Relaxed structures: I4/m Ga2Te5(121) on F-43m GaAs(100)

2 cells of Ga2Te5(121) on 8 of GaAs(100), with [11-3] along [001]; the film is strained by −3.5% and −4.7% in the plane and +1.6% along its normal. The learned potential PET-MAD placed the film on the substrate, for up to three pairs of terminations. DFT then relaxed up to 6 Å on each side of the interface, with the rest of the substrate held and the rest of the film rigid, and the same atoms of each slab alone.

The interface (64 As, 92 Ga and 70 Te atoms), relaxed in r2SCAN+rVV10:
226
Lattice="-7.9899 -7.9899 0 3.9949 -11.9848 0 0 0 57.6" pbc="T T F"
Ga -3.994 -11.986 7.124
Ga 0.001 -7.991 7.124
Ga -3.994 -3.996 7.124
Ga 0.001 -0.001 7.124
As -4.001 -17.689 7.219
As -3.998 -14.272 7.218
As -0.006 -13.694 7.219
As -0.003 -10.277 7.218
As -4.001 -9.699 7.219
As -3.998 -6.282 7.218
As -0.006 -5.704 7.219
As -0.003 -2.287 7.218
Ga -2.001 -17.979 8.726
Ga -2.002 -13.984 8.725
Ga 1.994 -13.984 8.726
Ga -5.997 -9.989 8.725
Ga -2.001 -9.989 8.726
Ga 1.993 -9.989 8.725
Ga -2.002 -5.994 8.725
Ga 1.994 -5.995 8.726
As -1.996 -15.983 10.172
As -5.991 -11.989 10.172
As -2 -11.988 10.174
As 1.999 -11.989 10.172
As -5.995 -7.993 10.174
As -1.996 -7.994 10.172
As 1.995 -7.993 10.174
As -2 -3.998 10.174
Ga -3.995 -15.98 11.581
Ga -3.995 -11.985 11.581
Ga 0 -11.985 11.581
Ga -3.995 -7.99 11.581
Ga 0 -7.99 11.581
Ga -3.995 -3.995 11.581
Ga 0 -3.995 11.581
Ga 0 0 11.581
As -3.995 -17.977 12.994
As -3.995 -13.982 12.994
As 0 -13.982 12.994
As -3.995 -9.987 12.994
As 0 -9.987 12.994
As -3.995 -5.992 12.994
As 0 -5.992 12.994
As 0 -1.998 12.994
Ga -1.998 -13.982 14.406
Ga -5.992 -9.987 14.406
Ga -1.998 -9.987 14.406
Ga 1.998 -9.987 14.406
Ga -5.992 -5.992 14.406
Ga -1.998 -5.992 14.406
Ga 1.998 -5.992 14.406
Ga -1.998 -1.998 14.406
As -1.997 -15.98 15.819
As -5.992 -11.985 15.819
As -1.998 -11.985 15.819
As 1.997 -11.985 15.819
As -5.992 -7.99 15.819
As -1.998 -7.99 15.819
As 1.998 -7.99 15.819
As -1.998 -3.995 15.819
Ga -3.995 -15.98 17.231
Ga -3.995 -11.985 17.231
Ga 0 -11.985 17.231
Ga -3.995 -7.99 17.231
Ga 0 -7.99 17.231
Ga -3.995 -3.995 17.231
Ga 0 -3.995 17.231
Ga 0 0 17.231
As -3.995 -17.977 18.643
As -3.995 -13.982 18.643
As 0 -13.982 18.643
As -3.995 -9.987 18.643
As 0 -9.987 18.643
As -3.995 -5.992 18.643
As 0 -5.992 18.643
As 0 -1.998 18.643
Ga -1.998 -13.982 20.056
Ga -5.992 -9.987 20.056
Ga -1.998 -9.987 20.056
Ga 1.998 -9.987 20.056
Ga -5.992 -5.992 20.056
Ga -1.998 -5.992 20.056
Ga 1.997 -5.992 20.056
Ga -1.997 -1.997 20.056
As -1.997 -15.98 21.468
As -5.992 -11.985 21.468
As -1.998 -11.985 21.468
As 1.997 -11.985 21.468
As -5.992 -7.99 21.468
As -1.998 -7.99 21.468
As 1.998 -7.99 21.468
As -1.998 -3.995 21.468
Ga -3.993 -19.944 22.907
Ga -3.992 -16.005 22.863
Ga -0.007 -12 22.901
Ga -3.995 -11.949 22.877
Ga -0.005 -8.039 22.89
Ga -3.986 -7.948 22.868
Ga -3.987 -4 22.896
Ga -0.008 -3.995 22.856
As -4 -13.987 24.21
As -0.028 -5.997 24.231
As 0.012 -14.01 24.33
As 0.005 -10.028 24.334
As -3.962 -9.921 24.273
As -3.969 -5.986 24.346
As 0.01 -2.014 24.278
As -4.022 -17.936 24.354
Ga 1.983 -6.122 25.59
Ga -2.049 -13.963 25.66
Ga 2.041 -13.871 25.727
Ga -5.963 -9.782 25.651
Ga -5.979 -6.033 25.744
Ga 1.967 -10.009 25.843
Ga -2.005 -9.928 25.751
Ga -1.942 -6.104 25.754
As -5.627 -11.921 26.861
As -2.111 -11.983 27.13
As 1.55 -7.96 27.109
As -1.917 -4.05 27.148
As -2.291 -15.907 27.176
As -6.355 -7.928 27.222
As 2.297 -12.042 27.285
As -1.825 -8.036 27.328
Ga 0.333 -4.372 27.843
Ga 0.072 -12.499 27.971
Ga -4.114 -7.72 27.95
Ga -4.442 -15.404 28.301
Ga -4.027 -12.976 28.417
Te -0.746 -14.873 29.157
Ga -2.136 -4.612 29.569
Te 0.404 -5.59 30.145
Te 0.12 -10.892 30.301
Te -5.891 -9.369 30.343
Te -3.874 -6.39 30.346
Te -1.928 -8.626 30.39
Te -3.749 -18.724 30.511
Te -5.001 -16.215 30.753
Te -3.899 -12.204 30.983
Te -1.888 -2.392 30.974
Ga -1.456 -12.955 31.08
Ga 0.582 -3.239 31.352
Ga 0.924 -11.18 32.802
Ga -5.107 -9.241 32.823
Te 3.505 -11.717 33.019
Te -2.513 -9.68 33.058
Te -2.944 -15.695 33.486
Te -1.014 -5.71 33.533
Te -4.803 -13.383 33.692
Te -0.712 -13.001 33.673
Te -2.827 -3.343 33.658
Te -6.686 -11.033 33.898
Te 0.881 -8.927 34.147
Te -5.155 -6.955 34.166
Ga -4.574 -17.466 34.503
Ga -2.628 -7.502 34.526
Ga -2.216 -15.717 36.033
Ga -0.218 -5.73 36.033
Te -5.686 -14.311 36.365
Te -3.689 -4.324 36.365
Te 1.795 -12.271 36.718
Te -4.197 -10.274 36.718
Te -0.028 -9.909 36.873
Te -6.021 -7.912 36.873
Te -3.833 -17.51 37.038
Te -1.835 -7.523 37.038
Te -2.351 -13.477 37.407
Te -0.354 -3.489 37.407
Ga 0.175 -14.063 37.725
Ga -5.818 -12.065 37.725
Ga 2.492 -12.265 39.262
Ga -3.501 -10.267 39.262
Te -0.979 -10.859 39.593
Te -6.971 -8.862 39.593
Te -1.487 -16.809 39.947
Te 0.51 -6.822 39.947
Te -3.311 -14.447 40.102
Te -1.313 -4.46 40.102
Te 0.875 -14.058 40.266
Te -5.118 -12.061 40.266
Te 2.356 -10.025 40.636
Te -3.636 -8.027 40.636
Ga -3.108 -18.601 40.954
Ga -1.11 -8.613 40.954
Ga 1.206 -6.815 42.49
Ga -4.786 -4.818 42.49
Te -4.262 -15.397 42.822
Te -2.264 -5.41 42.822
Te -2.772 -11.36 43.176
Te -0.775 -1.372 43.176
Te 1.397 -10.995 43.33
Te -4.596 -8.997 43.33
Te -0.41 -8.609 43.495
Te -6.403 -6.611 43.495
Te -0.926 -14.562 43.865
Te 1.071 -4.575 43.865
Ga -4.393 -13.151 44.182
Ga -2.395 -3.164 44.182
Ga -2.076 -11.353 45.719
Ga -0.079 -1.366 45.719
Te 0.461 -11.923 46.047
Te -5.531 -9.925 46.047
Te -1.861 -15.57 46.521
Te 2.025 -7.85 46.459
Te -3.967 -5.852 46.459
Te 0.136 -5.582 46.521
Te -3.686 -13.136 46.711
Te -1.688 -3.149 46.711
Te -4.118 -19.089 47.156
Te -2.12 -9.102 47.156
Ga 0.473 -9.697 47.463
Ga -5.519 -7.699 47.463
Ga -5.362 -15.766 49.084
Ga -3.365 -5.779 49.084
Te -2.789 -16.384 49.278
Te -0.792 -6.396 49.278
Te 3.2 -12.226 49.608
Te -2.792 -10.229 49.608
Te -0.95 -12.409 49.741
Te -6.942 -10.412 49.741
Ga -3 -13.851 49.789
Ga -1.002 -3.863 49.789
Te 1.139 -9.686 49.964
Te -4.854 -7.689 49.964
Te -5.413 -13.558 50.474
Te -3.416 -3.57 50.474

The strained slab of I4/m Ga2Te5(121) alone (28 Ga and 70 Te atoms), relaxed in r2SCAN+rVV10:
98
Lattice="-7.9899 -7.9899 0 3.9949 -11.9848 0 0 0 34.56" pbc="T T F"
Te -1.235 -15.266 6.911
Te 0.762 -5.279 6.911
Te 0.23 -11.168 7.427
Te -5.762 -9.17 7.427
Ga -3.638 -14.985 7.618
Ga -1.64 -4.997 7.62
Te 2.33 -8.462 7.667
Te -3.662 -6.465 7.667
Te -3.848 -18.655 7.811
Te -1.851 -8.669 7.811
Te -3.854 -12.455 8.116
Te -1.856 -2.468 8.116
Ga -1.284 -13.067 8.306
Ga 0.713 -3.079 8.306
Ga 0.883 -11.174 9.928
Ga -5.109 -9.176 9.928
Te 3.473 -11.746 10.274
Te -2.52 -9.749 10.275
Te -2.964 -15.718 10.687
Te -0.966 -5.731 10.687
Te -4.784 -13.285 10.859
Te -0.678 -13.011 10.931
Te -6.671 -11.013 10.93
Te -2.786 -3.297 10.859
Te 0.87 -8.94 11.338
Te -5.122 -6.943 11.338
Ga -4.599 -17.475 11.698
Ga -2.602 -7.488 11.698
Ga -2.203 -15.704 13.21
Ga -0.205 -5.716 13.21
Te -5.673 -14.298 13.541
Te -3.676 -4.311 13.541
Te 1.808 -12.258 13.895
Te -4.184 -10.26 13.895
Te -0.015 -9.896 14.05
Te -6.007 -7.898 14.05
Te -3.819 -17.497 14.215
Te -1.822 -7.51 14.215
Te -2.338 -13.463 14.584
Te -0.341 -3.476 14.584
Ga 0.188 -14.05 14.902
Ga -5.804 -12.052 14.902
Ga 2.505 -12.252 16.439
Ga -3.488 -10.254 16.439
Te -0.966 -10.846 16.77
Te -6.958 -8.849 16.77
Te -1.474 -16.796 17.124
Te 0.523 -6.808 17.124
Te -3.298 -14.434 17.278
Te -1.3 -4.446 17.278
Te 0.888 -14.045 17.443
Te -5.104 -12.047 17.443
Te 2.369 -10.011 17.813
Te -3.623 -8.014 17.813
Ga -3.095 -18.587 18.131
Ga -1.097 -8.6 18.131
Ga 1.22 -6.802 19.667
Ga -4.773 -4.805 19.667
Te -4.248 -15.384 19.999
Te -2.251 -5.396 19.999
Te -2.759 -11.346 20.352
Te -0.762 -1.359 20.352
Te 1.41 -10.982 20.507
Te -4.583 -8.984 20.507
Te -0.397 -8.595 20.672
Te -6.39 -6.598 20.672
Te -0.913 -14.549 21.042
Te 1.084 -4.562 21.042
Ga -4.38 -13.138 21.359
Ga -2.382 -3.151 21.359
Ga -2.063 -11.34 22.896
Ga -0.065 -1.353 22.896
Te 0.474 -11.909 23.223
Te -5.518 -9.912 23.223
Te 2.038 -7.836 23.635
Te -3.954 -5.839 23.635
Te -1.848 -15.556 23.698
Te 0.149 -5.569 23.698
Te -3.672 -13.123 23.887
Te -1.675 -3.136 23.887
Te -4.105 -19.076 24.333
Te -2.107 -9.089 24.333
Ga 0.486 -9.684 24.64
Ga -5.506 -7.686 24.64
Ga -5.349 -15.753 26.261
Ga -3.351 -5.765 26.261
Te -2.776 -16.37 26.455
Te -0.778 -6.383 26.455
Te 3.213 -12.213 26.785
Te -2.779 -10.215 26.785
Te -0.937 -12.396 26.918
Te -6.929 -10.399 26.918
Ga -2.987 -13.837 26.966
Ga -0.989 -3.85 26.966
Te 1.152 -9.673 27.141
Te -4.84 -7.675 27.141
Te -5.4 -13.544 27.651
Te -3.402 -3.557 27.651

The interface (64 As, 92 Ga and 70 Te atoms), relaxed in r2SCAN+rVV10:
226
Lattice="-7.9899 -7.9899 0 3.9949 -11.9848 0 0 0 60.48" pbc="T T F"
As -3.993 -14.003 7.48
As 0.002 -10.008 7.48
As -3.993 -6.013 7.48
As 0.002 -2.018 7.48
Ga -5.493 -13.985 9.265
Ga -2.501 -13.986 9.272
Ga -6.496 -9.991 9.272
Ga -1.498 -9.99 9.265
Ga 1.494 -9.991 9.272
Ga -5.493 -5.996 9.265
Ga -2.501 -5.996 9.272
Ga -1.498 -2.001 9.265
As -1.997 -15.984 10.593
As -5.992 -11.989 10.593
As -1.999 -11.986 10.592
As 1.998 -11.989 10.593
As -5.993 -7.991 10.592
As -1.997 -7.994 10.593
As 1.996 -7.991 10.592
As -1.998 -3.996 10.592
Ga -3.995 -19.953 12.025
Ga -3.996 -16.001 12.024
Ga 0 -15.958 12.025
Ga -3.995 -11.963 12.025
Ga -0.001 -12.006 12.024
Ga -3.996 -8.011 12.024
Ga 0 -7.968 12.025
Ga -0.001 -4.016 12.024
As -3.995 -17.977 13.44
As -3.995 -13.982 13.44
As 0 -13.982 13.44
As -3.995 -9.987 13.44
As 0 -9.987 13.44
As -3.995 -5.992 13.44
As 0 -5.992 13.44
As 0 -1.998 13.44
Ga -1.998 -13.982 14.852
Ga -5.992 -9.987 14.852
Ga -1.998 -9.987 14.852
Ga 1.998 -9.987 14.852
Ga -5.992 -5.992 14.852
Ga -1.998 -5.992 14.852
Ga 1.998 -5.992 14.852
Ga -1.998 -1.998 14.852
As -1.997 -15.98 16.265
As -5.992 -11.985 16.265
As -1.998 -11.985 16.265
As 1.997 -11.985 16.265
As -5.992 -7.99 16.265
As -1.998 -7.99 16.265
As 1.998 -7.99 16.265
As -1.998 -3.995 16.265
Ga -3.995 -15.98 17.677
Ga -3.995 -11.985 17.677
Ga 0 -11.985 17.677
Ga -3.995 -7.99 17.677
Ga 0 -7.99 17.677
Ga -3.995 -3.995 17.677
Ga 0 -3.995 17.677
Ga 0 0 17.677
As -3.995 -17.977 19.089
As -3.995 -13.982 19.089
As 0 -13.982 19.089
As -3.995 -9.987 19.089
As 0 -9.987 19.089
As -3.995 -5.992 19.089
As 0 -5.992 19.089
As 0 -1.998 19.089
Ga -1.998 -13.982 20.502
Ga -5.992 -9.987 20.502
Ga -1.998 -9.987 20.502
Ga 1.998 -9.987 20.502
Ga -5.992 -5.992 20.502
Ga -1.998 -5.992 20.502
Ga 1.997 -5.992 20.502
Ga -1.997 -1.997 20.502
As -1.997 -15.98 21.914
As -5.992 -11.985 21.914
As -1.998 -11.985 21.914
As 1.997 -11.985 21.914
As -5.992 -7.99 21.914
As -1.998 -7.99 21.914
As 1.998 -7.99 21.914
As -1.998 -3.995 21.914
Ga -3.995 -15.98 23.327
Ga -3.995 -11.985 23.327
Ga 0 -11.985 23.327
Ga -3.995 -7.99 23.327
Ga 0 -7.99 23.327
Ga -3.995 -3.995 23.327
Ga 0 -3.995 23.327
Ga 0 0 23.327
As -3.945 -17.985 24.728
As -3.991 -13.982 24.746
As 0.023 -13.978 24.735
As -4.065 -9.983 24.716
As 0.015 -9.985 24.735
As -3.977 -6.006 24.73
As -0.037 -1.994 24.732
As -0.005 -5.991 24.768
Ga -1.964 -13.928 26.138
Ga -2.056 -9.963 26.067
Ga 2.061 -10.001 26.127
Ga 1.997 -13.977 26.193
Ga -6.062 -10.035 26.159
Ga -5.941 -6.005 26.161
Ga -2.022 -6 26.184
Ga 2.004 -6.025 26.181
As -1.985 -15.953 27.498
As -2.064 -11.896 27.503
As -5.997 -12.02 27.606
As 1.943 -11.968 27.603
As -6.101 -8.026 27.593
As -2.033 -8.018 27.595
As 2.033 -8.044 27.566
As -2.035 -4.002 27.628
Ga -0.103 -11.202 28.842
Ga 0.026 -8.65 28.884
Ga -4.101 -8.387 28.883
Ga -3.936 -15.945 28.975
Ga -0.081 -15.651 28.978
Ga -0.017 -4.266 28.991
Ga -3.995 -11.865 29.059
Ga 3.884 -11.901 29.092
As -0.072 -13.351 30.123
As -3.199 -17.91 30.183
Ga -3.974 -13.923 30.306
As 0.049 -6.555 30.329
As -3.314 -9.967 30.487
Te 0.159 -2.207 30.651
Te -3.597 -4.704 31.431
Ga -2.306 -2.421 31.471
Te -1.871 -13.681 32.047
Te 2.052 -6.444 32.022
Te -1.77 -6.983 32.209
Te -4.188 -17.303 32.51
Te -0.18 -9.495 32.625
Te -4.512 -10.488 32.782
Te -6.278 -7.437 33.008
Ga -2.072 -11.248 33.322
Te 1.424 -12.831 33.525
Ga -0.224 -0.427 34.416
Ga 0.37 -9.632 35.212
Ga -5.459 -7.607 35.535
Te -2.969 -8.097 35.576
Te 2.783 -10.299 35.923
Te -3.591 -14.119 36.014
Te -1.409 -11.405 35.964
Te -1.528 -4.059 36.03
Te 0.505 -13.748 36.188
Te -5.436 -11.776 36.334
Te -7.158 -9.329 36.612
Te 0.296 -7.394 36.625
Te -1.671 -17.279 36.725
Ga -5.176 -15.917 37.032
Ga -3.114 -5.933 36.986
Ga -2.818 -14.098 38.56
Ga -0.82 -4.111 38.56
Te -0.296 -14.69 38.891
Te -6.288 -12.692 38.891
Te 1.193 -10.652 39.245
Te -4.799 -8.655 39.245
Te -2.628 -18.277 39.4
Te -0.63 -8.29 39.4
Te -4.435 -15.891 39.565
Te -2.437 -5.904 39.565
Te -2.953 -11.858 39.934
Te -0.956 -1.87 39.934
Ga -0.427 -12.444 40.252
Ga -6.42 -10.446 40.252
Ga 1.89 -10.646 41.788
Ga -4.103 -8.648 41.788
Te -3.578 -19.228 42.12
Te -1.581 -9.24 42.12
Te -2.089 -15.19 42.474
Te -0.092 -5.202 42.474
Te -3.913 -12.828 42.628
Te -1.915 -2.841 42.628
Te 0.273 -12.439 42.793
Te -5.72 -10.442 42.793
Te 1.754 -8.406 43.163
Te -4.238 -6.408 43.163
Ga -3.71 -16.982 43.481
Ga -1.712 -6.994 43.481
Ga -1.393 -15.184 45.017
Ga 0.605 -5.196 45.017
Te -4.863 -13.778 45.349
Te -2.866 -3.791 45.349
Te 2.618 -11.738 45.702
Te -3.374 -9.74 45.702
Te 0.795 -9.376 45.857
Te -5.198 -7.378 45.857
Te -3.01 -16.977 46.022
Te -1.012 -6.99 46.022
Te -1.528 -12.943 46.392
Te 0.469 -2.956 46.392
Ga 0.998 -13.53 46.709
Ga -4.995 -11.532 46.709
Ga 3.314 -11.732 48.246
Ga -2.678 -9.734 48.246
Te -0.141 -10.304 48.573
Te -6.133 -8.306 48.573
Te -0.574 -16.218 48.985
Te -2.463 -13.951 49.047
Te 1.423 -6.231 48.985
Te -0.466 -3.963 49.047
Te 1.705 -13.515 49.237
Te -4.288 -11.517 49.237
Te -4.72 -17.47 49.682
Te -2.722 -7.483 49.682
Ga -2.126 -18.065 49.99
Ga -0.129 -8.078 49.99
Ga 2.026 -6.157 51.611
Ga -3.967 -4.16 51.611
Te -3.391 -14.764 51.805
Te -1.394 -4.777 51.805
Te 2.598 -10.607 52.135
Te -3.394 -8.61 52.135
Ga -3.602 -12.232 52.316
Te -1.552 -10.79 52.268
Te -7.544 -8.793 52.268
Ga -1.604 -2.244 52.316
Te 0.537 -8.067 52.491
Te -5.456 -6.07 52.491
Te -0.023 -13.936 53.001
Te -6.015 -11.938 53.001
